Relaxed surfaces of CaCu6Ge2 (Cmcm)

Miller indices refer to the conventional cell with roughly a = 3.9 Å, b = 12.4 Å, c = 12.1 Å. A slab's termination, or an adsorbate's site, needn't be the most stable one. Unless it was free, the lattice is the bulk crystal's, which may come from another functional.

A (021) slab (8 Ca, 48 Cu and 16 Ge atoms), relaxed in r2SCAN with the first 22 atoms held:
72
Lattice="7.8546 0 0 1.9637 13.1538 0 0 0 25.835" pbc="T T F"
Cu 1.964 11.937 11.442
Cu 5.891 11.937 11.442
Ge 3.927 2.896 11.792
Ge 7.855 2.896 11.792
Cu 1.964 4.494 11.97
Cu 5.891 4.494 11.97
Ge 1.964 9.565 11.967
Ge 5.891 9.565 11.967
Ca 3.927 7.224 12.317
Ca 7.855 7.224 12.317
Cu 3.927 10.827 12.917
Cu 7.855 10.827 12.917
Ca 1.964 1.276 13.518
Ca 5.891 1.276 13.518
Cu 3.927 4.005 13.865
Cu 7.855 4.005 13.865
Ge 1.964 12.089 13.868
Ge 5.891 12.089 13.868
Ge 1.964 5.604 14.043
Ge 5.891 5.604 14.043
Cu 1.964 9.717 14.393
Cu 5.891 9.717 14.393
Cu 1.965 8.077 7.765
Ge 4.002 9.249 8.264
Ge 7.782 9.247 8.268
Ge 3.943 2.752 8.522
Ge 7.842 2.755 8.524
Ca 1.961 11.547 8.465
Ca 5.893 11.622 8.451
Cu 5.897 1.175 8.622
Cu 1.961 1.198 8.667
Cu 3.913 7.062 9.215
Cu 7.869 7.06 9.216
Cu 5.892 8.563 9.698
Cu 1.964 5.894 9.927
Cu 1.964 8.375 10.04
Cu 1.964 3.06 10.113
Cu 3.987 4.67 10.114
Cu 7.795 4.671 10.118
Cu 5.891 6.095 10.092
Cu 5.891 2.913 10.208
Cu 3.923 1 10.305
Cu 7.859 0.999 10.302
Cu 3.925 12.725 10.413
Cu 7.857 12.743 10.413
Cu 3.933 10.209 10.518
Cu 7.847 10.223 10.517
Cu 3.934 11.431 15.318
Cu 7.849 11.444 15.317
Cu 3.925 8.911 15.422
Cu 7.857 8.929 15.422
Cu 1.96 7.501 15.533
Cu 5.895 7.5 15.53
Cu 3.927 5.587 15.627
Cu 3.928 2.405 15.743
Cu 2.023 3.829 15.717
Cu 5.831 3.83 15.721
Cu 7.854 5.439 15.722
Cu 7.854 0.125 15.795
Cu 7.854 2.606 15.908
Cu 5.89 13.09 16.137
Cu 1.949 1.44 16.619
Cu 5.905 1.438 16.62
Cu 3.921 7.324 17.213
Cu 7.857 7.302 17.168
Ge 1.976 5.745 17.311
Ge 5.875 5.748 17.313
Ca 5.889 10.032 17.384
Ca 1.966 10.107 17.37
Ge 4 12.406 17.567
Ge 7.78 12.405 17.571
Cu 7.853 0.423 18.07

A (011) slab (6 Ca, 36 Cu and 12 Ge atoms), relaxed in r2SCAN with the first 20 atoms held:
54
Lattice="3.9273 0 0 0 16.8768 0 0 0 27.6115" pbc="T T F"
Cu 0 6.041 11.672
Cu 1.964 7.997 11.725
Cu 0 9.806 12.052
Ge 1.964 0.224 12.331
Cu 0 3.779 12.632
Cu 0 15.53 12.674
Cu 1.964 2.514 13.146
Ca 1.964 12.833 13.22
Ge 0 7.728 13.31
Cu 0 0.789 13.806
Cu 1.964 9.228 13.806
Ge 0 10.727 14.301
Ca 1.964 5.622 14.391
Cu 1.964 15.941 14.466
Cu 0 2.926 14.937
Cu 0 14.676 14.979
Ge 1.964 1.354 15.281
Cu 0 8.649 15.559
Cu 1.964 10.458 15.887
Cu 0 12.414 15.939
Ge 1.964 1.892 7.639
Cu 0 3.161 7.765
Ge 0 12.973 8.306
Cu 1.964 14.258 8.402
Cu 1.964 16.73 8.692
Cu 1.964 3.879 8.931
Cu 1.964 11.72 8.883
Cu 0 15.408 9.188
Ca 0 8.586 9.37
Cu 0 4.927 9.601
Ge 1.964 6.339 9.88
Cu 0 11.553 10.334
Ca 0 1.677 10.397
Cu 1.964 15.313 10.749
Cu 1.964 10.288 10.833
Ge 0 13.804 11.004
Cu 1.964 4.374 11.385
Cu 1.964 14.082 16.227
Ge 0 4.651 16.608
Cu 1.964 8.167 16.778
Cu 1.964 3.142 16.863
Ca 0 16.778 17.215
Cu 0 6.902 17.277
Ge 1.964 12.116 17.731
Cu 0 13.528 18.011
Ca 0 9.869 18.242
Cu 0 3.047 18.424
Cu 1.964 6.735 18.729
Cu 1.964 14.576 18.681
Cu 1.964 1.725 18.92
Cu 1.964 4.197 19.21
Ge 0 5.482 19.306
Cu 0 15.294 19.846
Ge 1.964 16.563 19.973

A (112) slab (8 Ca, 48 Cu and 16 Ge atoms), relaxed in r2SCAN:
72
Lattice="6.4128 0 0 2.4051 13.8443 0 0 0 28.303" pbc="T T F"
Ge 0.508 2.764 8.132
Ge 1.978 10.972 8.337
Ca 3.821 13.624 8.344
Cu 5.06 1.263 8.364
Cu 2.793 2.503 8.822
Cu 6.977 12.722 8.836
Cu 6.692 5.06 8.977
Cu 4.044 10.653 9.343
Cu 6.482 10.229 9.609
Cu 5.061 3.368 9.671
Cu 2.229 8.969 9.743
Cu 6.687 7.272 10.038
Ge 4.582 8.434 10.057
Cu 3.824 0.64 10.293
Ca 3.049 5.833 10.424
Cu 5.299 12.292 10.515
Cu 1.025 3.322 10.598
Ge 6.189 1.175 10.681
Ge 3.237 2.865 11.173
Cu 6.193 5.309 11.311
Ca 2.204 11.939 11.543
Cu 1.83 0.502 11.642
Ge 7.216 8.976 11.678
Cu 5.087 10.201 11.746
Cu 5.45 3.137 12.134
Cu 5.217 7.615 12.429
Cu 3.075 8.788 12.36
Cu 3.943 1.152 12.811
Cu 7.427 6.771 12.864
Cu 5.334 12.416 12.889
Cu 6.307 1.037 13.244
Ge 3.257 6.445 13.434
Cu 5.303 5.15 13.56
Ca 1.87 3.663 13.721
Cu 3.974 10.653 13.809
Ge 7.264 13.079 14.135
Ge 1.954 0.474 14.168
Cu 5.243 2.901 14.494
Ca 7.348 9.891 14.582
Cu 3.915 8.404 14.743
Ge 5.961 7.109 14.869
Cu 2.911 12.517 15.059
Cu 3.884 1.138 15.414
Cu 1.791 6.782 15.439
Cu 5.275 12.402 15.492
Cu 6.143 4.766 15.943
Cu 4.001 5.939 15.874
Cu 3.767 10.416 16.169
Cu 4.131 3.353 16.557
Ge 2.002 4.578 16.625
Cu 7.388 13.052 16.661
Ca 0.601 1.614 16.76
Cu 3.025 8.244 16.992
Ge 5.981 10.689 17.13
Ge 3.029 12.379 17.622
Cu 1.781 10.232 17.705
Cu 3.919 1.261 17.788
Ca 6.169 7.721 17.879
Cu 5.394 12.914 18.01
Ge 4.636 5.12 18.246
Cu 2.531 6.282 18.265
Cu 6.989 4.585 18.56
Cu 4.157 10.186 18.632
Cu 2.736 3.325 18.694
Cu 5.174 2.901 18.96
Cu 2.526 8.494 19.326
Cu 2.241 0.832 19.467
Cu 6.425 11.051 19.481
Cu 4.158 12.291 19.939
Ge 0.827 2.581 19.966
Ca 7.802 13.774 19.959
Ge 2.297 10.79 20.171

A (023) slab (8 Ca, 48 Cu and 16 Ge atoms), relaxed in r2SCAN with the first 27 atoms held:
72
Lattice="3.9273 0 0 1.9637 21.7064 0 0 0 28.0976" pbc="T T F"
Cu 1.964 1.212 11.646
Cu 1.964 19.039 11.933
Ge 1.964 21.444 12.288
Ge 3.927 10.758 12.394
Cu 3.927 6.752 12.496
Cu 1.964 12.325 12.59
Cu 3.927 17.898 12.683
Ge 3.927 13.893 12.785
Ge 1.964 3.206 12.891
Cu 1.964 5.611 13.246
Cu 3.927 1.732 13.533
Ca 1.964 8.902 13.864
Cu 1.964 17.703 14.034
Cu 3.927 15.865 14.064
Cu 3.927 4.047 14.228
Cu 3.927 12.098 14.422
Cu 1.964 13.936 14.392
Ca 3.927 20.899 14.592
Cu 3.927 6.363 14.923
Cu 1.964 2.484 15.21
Ge 1.964 4.888 15.565
Ge 1.964 15.909 15.671
Cu 1.964 11.903 15.773
Cu 3.927 17.476 15.866
Cu 3.927 1.343 15.96
Ge 1.964 19.043 16.062
Ge 3.927 8.357 16.168
Cu 3.927 5.026 7.939
Cu 1.964 3.674 8.146
Cu 3.927 2.419 8.3
Cu 1.964 15.141 8.346
Ca 3.927 10.797 8.487
Ge 3.927 16.403 8.629
Cu 1.964 17.653 8.769
Ge 1.964 5.945 8.897
Cu 3.927 14.007 8.956
Cu 3.927 7.296 9.136
Cu 1.964 1.55 9.247
Ge 1.964 8.738 9.272
Cu 1.964 12.848 9.54
Ge 1.964 19.878 9.533
Cu 3.927 0.51 10.008
Cu 3.927 18.282 10.202
Ca 3.927 4.078 10.743
Cu 1.964 10.618 10.841
Cu 3.927 12.53 10.831
Cu 3.927 20.573 11
Cu 1.964 7.019 11.12
Cu 3.927 8.773 11.062
Ca 1.964 15.825 11.367
Cu 1.964 6.934 16.648
Cu 3.927 10.798 16.582
Ca 3.927 14.027 17.195
Cu 1.964 1.017 17.29
Cu 1.964 9.222 17.353
Cu 1.964 21.034 17.421
Ca 3.927 3.798 17.623
Cu 3.927 19.296 17.579
Cu 1.964 17.264 17.652
Cu 1.964 11.438 18.23
Cu 3.927 7.265 18.368
Cu 1.964 5.903 18.84
Ge 3.927 9.719 18.84
Cu 3.927 17.022 18.925
Cu 3.927 0.968 19.223
Ge 3.927 21.207 19.276
Cu 1.964 15.629 19.374
Ge 1.964 2.241 19.483
Cu 3.927 12.06 19.574
Ge 1.964 13.341 19.709
Ca 1.964 19.085 19.931
Cu 3.927 5.458 20.008

A (113) slab (8 Ca, 48 Cu and 16 Ge atoms), relaxed in r2SCAN with the first 31 atoms held:
72
Lattice="6.4128 0 0 -2.8051 16.1726 0 0 0 25.4342" pbc="T T F"
Ge 0.757 7.282 11.003
Cu -1.355 8.468 11.201
Cu 3.418 15.163 11.187
Ca 2.098 10.025 11.378
Ge 1.96 13.097 11.411
Cu 2.995 6.768 11.507
Cu 1.012 4.834 11.624
Cu 5.21 5.801 11.565
Ge -0.757 14.678 11.72
Ca 1.909 1.578 11.753
Cu 5.363 3.135 11.93
Cu 4.198 12.613 11.944
Ge 3.25 4.32 12.128
Cu 5.295 0.823 12.537
Cu -1.355 10.261 12.927
Cu 0 12.591 12.912
Cu 1.355 14.921 12.897
Cu 3.923 8.187 13.287
Ge -0.445 4.689 13.696
Cu 3.855 5.875 13.894
Cu 2.215 12.57 13.881
Ca 0.896 7.432 14.072
Ge 0.757 10.504 14.104
Cu 1.793 4.175 14.201
Cu -0.19 2.242 14.317
Cu 4.008 3.208 14.259
Ge -1.96 12.085 14.413
Ca -2.098 15.158 14.446
Cu 4.161 0.542 14.624
Cu 2.995 10.02 14.637
Ge 2.048 1.728 14.822
Cu 0.283 3.918 7.593
Cu 5.189 2.025 7.938
Cu -0.186 13.302 7.865
Cu 1.115 15.265 7.896
Ge 1.846 9.789 8.118
Cu -0.114 11.016 8.53
Ge 3.274 15.807 8.538
Cu 1.018 1.712 8.651
Ca 3.228 12.66 8.707
Ge 3.238 1.164 8.903
Cu 4.039 9.446 8.906
Ca 3.129 4.278 9.12
Cu 0.181 5.832 9.141
Cu 2.2 7.591 9.085
Cu -0.033 8.623 9.064
Ge 4.483 7.02 9.254
Cu -0.988 15.212 9.252
Cu -0.046 3.531 9.831
Cu -0.114 12.883 10.175
Cu 5.391 1.332 10.258
Cu 1.176 15.448 10.425
Cu -1.285 10.797 10.58
Cu -1.142 9.71 15.304
Cu 1.108 14.411 15.308
Cu 0.194 12.227 15.605
Cu 3.922 7.625 15.706
Cu 2.547 5.653 15.98
Cu 2.571 3.313 16.515
Cu 1.122 9.965 16.485
Ge 4.637 2.076 16.564
Ca -0.705 5.016 16.612
Cu 2.742 0.159 16.656
Cu 0.571 1.445 16.7
Cu 2.352 15.858 16.802
Cu 1.816 7.697 17.024
Ca 2.849 12.701 17.091
Ge -0.57 8.225 17.16
Ge 3.486 9.588 17.218
Cu -0.455 13.798 17.18
Cu -0.963 11.105 17.374
Ge -1.989 15.432 17.756
